Relaxed structures from a DFT study of Ge on Sc's site at the antiphase boundary on (111) in Al3Sc (Pm-3m); with a shift of 1/2[1-10]

They can include metastable forms, forms that only their symmetry keeps from distorting, and reference structures, such as a clean host or a free molecule. Many lattices were held, and may come from another functional. Learned potentials proposed many of the starting structures, and made any amorphous part.

A periodic cell with the fault and a point defect at one site (90 Al, 1 Ge and 29 Sc atoms), relaxed in r2SCAN:
120
Lattice="8.668 -5.0045 0 0 10.0089 0 -1.3233 -0.764 23.8089" pbc="T T T"
Sc 5.716 -3.371 1.196
Al 1.383 -0.87 1.201
Al 4.275 -0.868 1.201
Al 7.159 -0.869 1.202
Al -0.062 1.633 1.201
Sc 2.827 1.632 1.197
Al 5.717 1.634 1.21
Al 1.386 4.136 1.201
Al 4.274 4.134 1.21
Al 7.16 4.134 1.209
Sc -0.061 6.635 1.196
Al 2.827 6.635 1.202
Al 7.154 -4.205 3.572
Sc 2.826 -1.705 3.556
Al 5.715 -1.708 3.567
Al 1.387 0.801 3.563
Al 4.268 0.801 3.576
Al 7.164 0.801 3.573
Sc -0.063 3.3 3.556
Al 2.828 3.295 3.576
Sc 5.717 3.301 3.589
Al 1.379 5.803 3.567
Al 4.276 5.803 3.573
Al -0.065 8.298 3.572
Al 4.27 -2.539 5.928
Al 7.169 -2.535 5.932
Sc -0.057 -0.033 5.932
Al 2.829 -0.036 5.926
Sc 5.717 -0.032 5.946
Al 1.384 2.468 5.926
Al -0.064 4.967 5.928
Sc 2.831 4.968 5.946
Al 1.389 7.476 5.932
Al 4.283 2.473 5.972
Al 7.162 2.471 5.965
Al 5.721 4.967 5.965
Sc 5.715 -3.321 8.297
Al 1.351 -0.881 8.303
Al 4.28 -0.843 8.301
Al 7.154 -0.846 8.306
Al -0.088 1.611 8.303
Sc 2.779 1.604 8.295
Al 1.41 4.128 8.301
Sc -0.019 6.61 8.297
Al 2.844 6.618 8.306
Al 5.713 1.688 8.418
Al 4.319 4.103 8.418
Al 7.133 4.118 8.4
Sc 2.842 -1.697 10.569
Sc -0.049 3.309 10.569
Al 1.381 0.797 10.719
Al 7.164 0.836 10.713
Al 4.294 0.864 10.73
Al 2.895 3.287 10.73
Al 4.306 5.786 10.713
Al 7.145 -4.198 10.758
Al 5.735 -1.676 10.765
Al 1.416 5.804 10.765
Al -0.063 8.287 10.758
Ge 5.841 3.372 10.918
Al 4.364 -2.463 13.055
Al 0.037 0.021 13.106
Al 2.934 0.044 13.057
Al 5.831 0.02 13.101
Al 1.505 2.519 13.057
Al 7.293 2.464 13.137
Al 0.049 5.011 13.055
Al 2.933 5.04 13.101
Al 5.781 5.084 13.137
Sc 4.414 2.549 13.229
Sc 7.265 -2.491 13.26
Sc 1.475 7.537 13.26
Al 1.505 -0.79 15.531
Sc 4.39 -0.797 15.531
Al 7.286 -0.789 15.528
Al 0.068 1.698 15.531
Al 2.938 1.696 15.516
Al 5.839 1.698 15.539
Sc 1.505 4.201 15.531
Al 4.39 4.208 15.539
Sc 7.277 4.202 15.534
Al 2.96 6.704 15.528
Al 5.826 -3.301 15.55
Al 0.054 6.696 15.55
Al 7.282 -4.134 17.912
Al 2.94 -1.637 17.907
Al 5.839 -1.633 17.915
Sc 1.506 0.869 17.891
Al 4.395 0.871 17.912
Sc 7.284 0.867 17.898
Al 0.053 3.365 17.907
Al 2.952 3.37 17.912
Al 5.828 3.365 17.912
Al 1.505 5.873 17.915
Sc 4.393 5.875 17.898
Al 0.061 8.373 17.912
Al 4.395 -2.462 20.272
Sc 7.285 -2.467 20.287
Al 0.058 0.034 20.273
Al 2.953 0.035 20.27
Al 5.836 0.033 20.275
Al 1.507 2.54 20.27
Sc 4.395 2.537 20.291
Al 7.284 2.54 20.272
Al 0.065 5.037 20.272
Al 2.947 5.038 20.275
Al 5.842 5.039 20.272
Sc 1.506 7.542 20.287
Al 5.838 -3.301 22.642
Al 1.504 -0.799 22.642
Sc 4.393 -0.797 22.646
Al 7.284 -0.8 22.642
Al 0.059 1.702 22.642
Al 2.949 1.703 22.644
Al 5.837 1.703 22.645
Sc 1.506 4.203 22.646
Al 4.394 4.204 22.645
Sc 7.282 4.204 22.644
Al 0.06 6.707 22.642
Al 2.949 6.708 22.642

A periodic cell with the fault and a point defect at one site (90 Al, 1 Ge and 29 Sc atoms), relaxed in r2SCAN:
120
Lattice="8.668 -5.0045 0 0 10.0089 0 -1.3233 -0.764 23.8089" pbc="T T T"
Sc 5.721 -3.37 1.19
Al 1.388 -0.866 1.192
Al 4.279 -0.866 1.194
Al 7.166 -0.868 1.188
Al -0.056 1.635 1.192
Sc 2.834 1.636 1.204
Al 5.722 1.634 1.193
Al 1.39 4.139 1.194
Al 4.276 4.138 1.193
Al 7.167 4.138 1.188
Sc -0.058 6.64 1.19
Al 2.832 6.64 1.188
Sc 2.833 -1.706 3.534
Sc -0.061 3.306 3.534
Sc 5.727 3.307 3.535
Al 7.162 -4.197 3.554
Al 5.719 -1.706 3.557
Al 1.388 0.802 3.567
Al 4.276 0.802 3.574
Al 7.167 0.806 3.556
Al 2.832 3.302 3.574
Al 1.382 5.806 3.557
Al 4.282 5.804 3.556
Al -0.054 8.301 3.554
Al 4.279 -2.521 5.916
Al 7.186 -2.538 5.915
Sc -0.088 -0.051 5.903
Sc 5.746 -0.045 5.921
Al 7.153 2.46 5.921
Al -0.044 4.967 5.916
Sc 2.834 4.999 5.921
Al 5.707 4.964 5.921
Al 1.395 7.492 5.915
Al 2.829 0.007 5.953
Al 1.42 2.446 5.953
Al 4.248 2.453 5.98
Sc 5.728 -3.365 8.292
Al 7.155 -0.855 8.292
Al 1.396 -0.834 8.263
Al 4.271 -0.818 8.264
Al -0.025 1.626 8.263
Al 5.655 1.635 8.285
Al 1.427 4.108 8.264
Al 4.243 4.08 8.285
Al 7.184 4.147 8.285
Sc -0.05 6.643 8.292
Al 2.837 6.624 8.292
Ge 2.687 1.551 8.795
Sc 2.857 -1.699 10.562
Sc -0.042 3.324 10.562
Sc 5.77 3.331 10.577
Al 7.181 0.816 10.7
Al 4.298 5.811 10.7
Al 7.187 -4.185 10.763
Al 5.749 -1.691 10.76
Al 4.341 0.814 10.822
Al 2.875 3.353 10.822
Al 1.411 5.824 10.76
Al -0.031 8.317 10.763
Al 1.329 0.768 10.901
Al 4.374 -2.48 13.071
Al 2.937 0.015 13.09
Al 5.846 0.03 13.143
Al 1.481 2.536 13.09
Al 7.258 2.522 13.076
Al 0.039 5.028 13.071
Al 2.949 5.048 13.143
Al 5.813 5.025 13.076
Al 0.021 0.012 13.202
Sc 7.271 -2.485 13.272
Sc 4.37 2.523 13.276
Sc 1.483 7.539 13.272
Al 5.817 -3.312 15.549
Sc 4.385 -0.802 15.545
Al 7.281 -0.796 15.549
Sc 1.498 4.199 15.545
Al 0.04 6.693 15.549
Al 2.951 6.703 15.549
Al 1.499 -0.799 15.561
Al 0.058 1.697 15.561
Al 2.93 1.692 15.558
Al 5.838 1.695 15.552
Al 4.387 4.209 15.552
Sc 7.271 4.198 15.557
Al 7.281 -4.134 17.923
Al 2.94 -1.64 17.919
Al 5.838 -1.635 17.919
Sc 1.504 0.868 17.912
Al 4.392 0.87 17.921
Sc 7.282 0.867 17.908
Al 0.05 3.366 17.919
Al 2.95 3.369 17.921
Al 5.826 3.364 17.919
Al 1.503 5.873 17.919
Sc 4.392 5.873 17.908
Al 0.06 8.372 17.923
Al 4.396 -2.464 20.276
Sc 7.287 -2.467 20.29
Al 0.058 0.034 20.279
Al 2.954 0.035 20.278
Al 5.837 0.034 20.278
Al 1.507 2.541 20.278
Sc 4.395 2.538 20.29
Al 7.285 2.541 20.275
Al 0.064 5.039 20.276
Al 2.948 5.039 20.278
Al 5.843 5.038 20.275
Sc 1.507 7.544 20.29
Al 5.842 -3.299 22.639
Al 1.507 -0.797 22.643
Sc 4.397 -0.798 22.641
Al 7.285 -0.799 22.638
Al 0.063 1.704 22.643
Al 2.952 1.704 22.642
Al 5.841 1.704 22.638
Sc 1.507 4.207 22.641
Al 4.397 4.207 22.638
Sc 7.286 4.206 22.64
Al 0.064 6.709 22.639
Al 2.951 6.709 22.638

A periodic cell with the fault and a point defect at one site (90 Al, 1 Ge and 29 Sc atoms), relaxed in r2SCAN:
120
Lattice="8.668 -5.0045 0 0 10.0089 0 -1.3233 -0.764 23.8089" pbc="T T T"
Sc 5.713 -3.371 1.191
Al 1.388 -0.873 1.207
Al 4.273 -0.868 1.195
Al 7.16 -0.872 1.193
Al -0.062 1.639 1.207
Sc 2.831 1.634 1.192
Al 5.719 1.632 1.192
Al 1.384 4.134 1.195
Al 4.273 4.137 1.192
Al 7.157 4.132 1.208
Sc -0.063 6.633 1.191
Al 2.825 6.637 1.193
Sc 2.851 -1.718 3.538
Sc -0.063 3.328 3.538
Sc 5.687 3.283 3.533
Al 7.187 -4.225 3.609
Al 5.727 -1.712 3.564
Al 1.352 0.781 3.612
Al 4.259 0.79 3.567
Al 7.157 0.809 3.56
Al 2.813 3.293 3.567
Al 1.381 5.816 3.564
Al 4.279 5.794 3.56
Al -0.066 8.337 3.609
Al 7.196 -2.569 5.921
Al 4.267 -2.534 5.927
Al 2.781 -0.034 5.918
Sc 5.718 -0.037 5.934
Al 1.361 2.426 5.918
Al 4.289 2.476 5.932
Al 7.177 2.499 5.913
Al -0.061 4.962 5.927
Sc 2.827 4.97 5.934
Al 5.753 4.966 5.913
Al 1.374 7.517 5.921
Ge -0.105 -0.061 6.215
Sc 5.7 -3.355 8.314
Al 1.397 -0.863 8.304
Al 4.287 -0.852 8.288
Al 7.155 -0.87 8.291
Al -0.049 1.641 8.304
Al 5.728 1.627 8.291
Sc 2.863 1.653 8.319
Al 1.406 4.139 8.288
Al 4.273 4.147 8.291
Al 7.159 4.133 8.318
Sc -0.055 6.613 8.314
Al 2.824 6.632 8.291
Sc 2.855 -1.691 10.574
Sc -0.037 3.318 10.574
Sc 5.734 3.311 10.576
Al 1.401 0.809 10.724
Al 7.178 0.808 10.728
Al 4.289 5.812 10.728
Al 7.187 -4.191 10.778
Al 5.743 -1.686 10.778
Al 4.301 0.811 10.78
Al 2.853 3.319 10.78
Al 1.411 5.817 10.778
Al -0.036 8.32 10.778
Al 4.374 -2.477 13.079
Al 0.054 0.031 13.134
Al 2.931 0.022 13.082
Al 5.83 0.029 13.13
Al 1.484 2.527 13.082
Al 7.262 2.527 13.082
Al 0.042 5.027 13.079
Al 2.94 5.034 13.13
Al 5.819 5.025 13.082
Sc 7.267 -2.478 13.276
Sc 4.377 2.527 13.278
Sc 1.488 7.533 13.276
Sc 4.394 -0.8 15.545
Al 7.285 -0.792 15.549
Al 5.847 1.7 15.55
Sc 1.504 4.205 15.545
Al 4.395 4.213 15.55
Sc 7.281 4.204 15.547
Al 2.957 6.705 15.549
Al 5.824 -3.31 15.552
Al 1.507 -0.791 15.551
Al 0.068 1.701 15.551
Al 2.936 1.695 15.553
Al 0.045 6.698 15.552
Al 7.284 -4.133 17.921
Al 2.942 -1.639 17.917
Al 5.841 -1.634 17.92
Sc 1.506 0.869 17.909
Al 4.395 0.87 17.92
Sc 7.285 0.871 17.908
Al 0.052 3.367 17.917
Al 2.951 3.371 17.92
Al 5.83 3.366 17.916
Al 1.506 5.875 17.92
Sc 4.397 5.873 17.908
Al 0.063 8.375 17.921
Al 4.395 -2.463 20.275
Sc 7.285 -2.467 20.29
Al 0.058 0.033 20.282
Al 2.955 0.034 20.275
Al 5.838 0.035 20.278
Al 1.507 2.542 20.275
Sc 4.397 2.538 20.289
Al 7.285 2.542 20.279
Al 0.064 5.038 20.275
Al 2.949 5.038 20.278
Al 5.844 5.038 20.279
Sc 1.507 7.542 20.29
Al 5.839 -3.301 22.642
Al 1.504 -0.802 22.643
Sc 4.393 -0.8 22.643
Al 7.283 -0.801 22.64
Al 0.057 1.704 22.643
Al 2.948 1.702 22.638
Al 5.837 1.703 22.643
Sc 1.504 4.205 22.643
Al 4.393 4.203 22.643
Al 0.061 6.708 22.642
Al 2.948 6.708 22.64
Sc 7.283 4.205 22.657

A periodic cell with the fault and a point defect at one site (90 Al, 1 Ge and 29 Sc atoms), relaxed in r2SCAN:
120
Lattice="8.668 -5.0045 0 0 10.0089 0 -1.3233 -0.764 23.8089" pbc="T T T"
Al 8.597 -3.372 1.198
Sc 5.722 -3.339 1.184
Al 4.272 -0.855 1.199
Al 7.169 -0.855 1.199
Sc 2.804 1.619 1.182
Al 5.72 1.673 1.243
Al 1.396 4.127 1.199
Al 4.309 4.117 1.243
Al 7.134 4.119 1.248
Sc -0.031 6.625 1.184
Al 2.844 6.636 1.199
Al 1.378 9.131 1.198
Al 7.138 -4.242 3.561
Sc 2.83 -1.703 3.551
Al 5.72 -1.712 3.569
Al 1.392 0.804 3.567
Al 4.29 0.832 3.558
Al 7.148 0.838 3.557
Sc -0.06 3.302 3.551
Al 2.866 3.299 3.558
Al 1.377 5.81 3.569
Al 4.3 5.771 3.557
Al -0.105 8.303 3.561
Ge 5.688 3.284 3.793
Al 4.27 -2.542 5.924
Al 7.178 -2.538 5.927
Sc 5.72 -0.064 5.949
Al 2.84 -0.035 5.924
Al 1.39 2.477 5.924
Al 4.277 2.469 5.944
Al 7.171 2.468 5.927
Al -0.067 4.969 5.924
Sc 2.805 4.986 5.949
Al 5.723 4.976 5.927
Al 1.391 7.486 5.927
Sc -0.031 -0.018 5.951
Sc 5.723 -3.362 8.311
Al 1.38 -0.869 8.304
Al 4.29 -0.858 8.301
Al 7.16 -0.864 8.303
Al -0.063 1.63 8.304
Sc 2.826 1.631 8.314
Al 5.72 1.622 8.296
Al 1.402 4.144 8.301
Al 4.265 4.142 8.296
Al 7.182 4.147 8.291
Sc -0.051 6.637 8.311
Al 2.831 6.633 8.303
Sc 2.849 -1.691 10.574
Sc -0.04 3.313 10.574
Sc 5.738 3.313 10.561
Al 1.396 0.806 10.731
Al 7.174 0.805 10.726
Al 4.284 5.81 10.726
Al 7.184 -4.189 10.776
Al 5.741 -1.689 10.778
Al 4.298 0.814 10.777
Al 2.854 3.316 10.777
Al 1.408 5.817 10.778
Al -0.036 8.316 10.776
Al 4.367 -2.482 13.077
Al 0.045 0.026 13.125
Al 2.927 0.019 13.078
Al 5.822 0.025 13.13
Al 1.481 2.525 13.078
Al 7.256 2.523 13.075
Al 0.034 5.023 13.077
Al 2.933 5.029 13.13
Al 5.813 5.022 13.075
Sc 7.26 -2.481 13.275
Sc 4.373 2.525 13.277
Sc 1.482 7.528 13.275
Al 1.503 -0.795 15.548
Sc 4.388 -0.801 15.543
Al 7.281 -0.794 15.547
Al 0.063 1.699 15.548
Al 5.841 1.698 15.549
Sc 1.501 4.201 15.543
Al 4.391 4.209 15.549
Sc 7.277 4.202 15.541
Al 2.953 6.703 15.547
Al 5.82 -3.312 15.551
Al 2.933 1.693 15.551
Al 0.041 6.697 15.551
Al 7.281 -4.135 17.918
Al 2.939 -1.639 17.914
Al 5.838 -1.636 17.919
Sc 1.504 0.868 17.904
Al 4.393 0.871 17.922
Sc 7.282 0.868 17.903
Al 0.05 3.364 17.914
Al 2.951 3.369 17.922
Al 5.827 3.364 17.917
Al 1.503 5.874 17.919
Sc 4.393 5.872 17.903
Al 0.059 8.374 17.918
Al 4.397 -2.463 20.271
Sc 7.286 -2.466 20.29
Al 0.057 0.033 20.275
Al 2.953 0.035 20.276
Al 5.841 0.036 20.278
Al 1.507 2.54 20.276
Sc 4.397 2.539 20.304
Al 7.286 2.539 20.276
Al 0.066 5.039 20.271
Al 2.951 5.04 20.278
Al 5.841 5.04 20.276
Sc 1.507 7.543 20.29
Al 5.843 -3.301 22.64
Al 1.51 -0.801 22.64
Sc 4.396 -0.802 22.64
Al 7.284 -0.798 22.639
Al 0.062 1.708 22.64
Sc 1.504 4.208 22.64
Sc 7.289 4.208 22.642
Al 0.063 6.711 22.64
Al 2.95 6.707 22.639
Al 2.948 1.702 22.653
Al 5.846 1.7 22.653
Al 4.396 4.213 22.653

A periodic cell with the fault and a point defect at one site (90 Al, 1 Ge and 29 Sc atoms), relaxed in r2SCAN:
120
Lattice="8.668 -5.0045 0 0 10.0089 0 -1.3233 -0.764 23.8089" pbc="T T T"
Sc 5.719 -3.372 1.198
Al 7.162 -0.869 1.203
Al 1.409 -0.826 1.197
Al 4.253 -0.837 1.198
Al -0.011 1.634 1.197
Al 5.696 1.629 1.194
Al 1.402 4.101 1.198
Al 4.259 4.118 1.194
Al 7.167 4.138 1.201
Sc -0.061 6.639 1.198
Al 2.828 6.637 1.203
Ge 2.914 1.682 1.362
Al 1.389 0.802 3.545
Al 7.164 -4.197 3.568
Sc 2.825 -1.736 3.564
Al 5.706 -1.707 3.566
Al 4.271 0.792 3.569
Al 7.16 0.807 3.565
Sc -0.091 3.314 3.564
Al 2.821 3.303 3.569
Sc 5.739 3.313 3.562
Al 1.375 5.795 3.566
Al 4.279 5.797 3.565
Al -0.053 8.303 3.568
Al 4.274 -2.536 5.931
Al 7.172 -2.534 5.936
Sc -0.066 -0.038 5.945
Al 2.828 -0.042 5.92
Sc 5.722 -0.038 5.946
Al 1.378 2.47 5.92
Al 4.286 2.475 5.926
Al 7.163 2.466 5.93
Al -0.059 4.969 5.931
Sc 2.828 4.975 5.946
Al 5.717 4.97 5.93
Al 1.392 7.478 5.936
Sc 5.719 -3.371 8.307
Al 1.377 -0.868 8.302
Al 4.29 -0.862 8.301
Al 7.158 -0.868 8.306
Al -0.063 1.627 8.302
Sc 2.831 1.634 8.29
Al 5.719 1.625 8.303
Al 1.398 4.146 8.301
Al 4.267 4.14 8.303
Al 7.178 4.144 8.301
Sc -0.059 6.639 8.307
Al 2.828 6.633 8.306
Sc 2.848 -1.692 10.578
Sc -0.041 3.312 10.578
Sc 5.738 3.313 10.575
Al 1.396 0.806 10.718
Al 7.173 0.805 10.723
Al 4.284 5.809 10.723
Al 7.186 -4.191 10.773
Al 5.742 -1.693 10.774
Al 4.294 0.815 10.77
Al 2.853 3.312 10.77
Al 1.405 5.819 10.774
Al -0.037 8.319 10.773
Al 4.369 -2.483 13.077
Al 0.047 0.027 13.126
Al 2.925 0.018 13.076
Al 5.824 0.025 13.127
Al 1.478 2.524 13.076
Al 7.257 2.522 13.076
Al 0.034 5.025 13.077
Al 2.934 5.031 13.127
Al 5.813 5.024 13.076
Sc 7.262 -2.482 13.277
Sc 4.371 2.524 13.275
Sc 1.482 7.53 13.277
Sc 4.389 -0.802 15.539
Al 7.281 -0.793 15.549
Al 5.842 1.698 15.547
Sc 1.5 4.203 15.539
Al 4.391 4.21 15.547
Sc 7.28 4.203 15.54
Al 2.954 6.702 15.549
Al 5.821 -3.313 15.551
Al 1.503 -0.794 15.552
Al 0.064 1.699 15.552
Al 2.93 1.691 15.554
Al 0.042 6.698 15.551
Al 7.282 -4.136 17.921
Al 2.94 -1.64 17.915
Al 5.838 -1.635 17.918
Sc 1.503 0.868 17.919
Al 4.392 0.866 17.92
Sc 7.282 0.868 17.906
Al 0.049 3.366 17.915
Al 2.946 3.37 17.92
Al 5.827 3.364 17.912
Al 1.503 5.873 17.918
Sc 4.393 5.873 17.906
Al 0.059 8.374 17.921
Al 4.394 -2.463 20.274
Sc 7.282 -2.464 20.291
Al 0.056 0.032 20.292
Al 2.958 0.031 20.286
Al 5.837 0.035 20.277
Al 1.506 2.546 20.286
Sc 4.4 2.54 20.289
Al 7.287 2.541 20.274
Al 0.063 5.037 20.274
Al 2.949 5.037 20.277
Al 5.844 5.041 20.274
Sc 1.507 7.539 20.291
Al 5.848 -3.31 22.647
Sc 4.421 -0.814 22.635
Al 7.297 -0.802 22.646
Al 5.831 1.696 22.645
Sc 1.505 4.236 22.635
Al 4.384 4.202 22.645
Sc 7.258 4.191 22.637
Al 0.058 6.72 22.647
Al 2.954 6.72 22.646
Al 1.505 -0.769 22.687
Al 0.086 1.688 22.687
Al 2.927 1.69 22.676
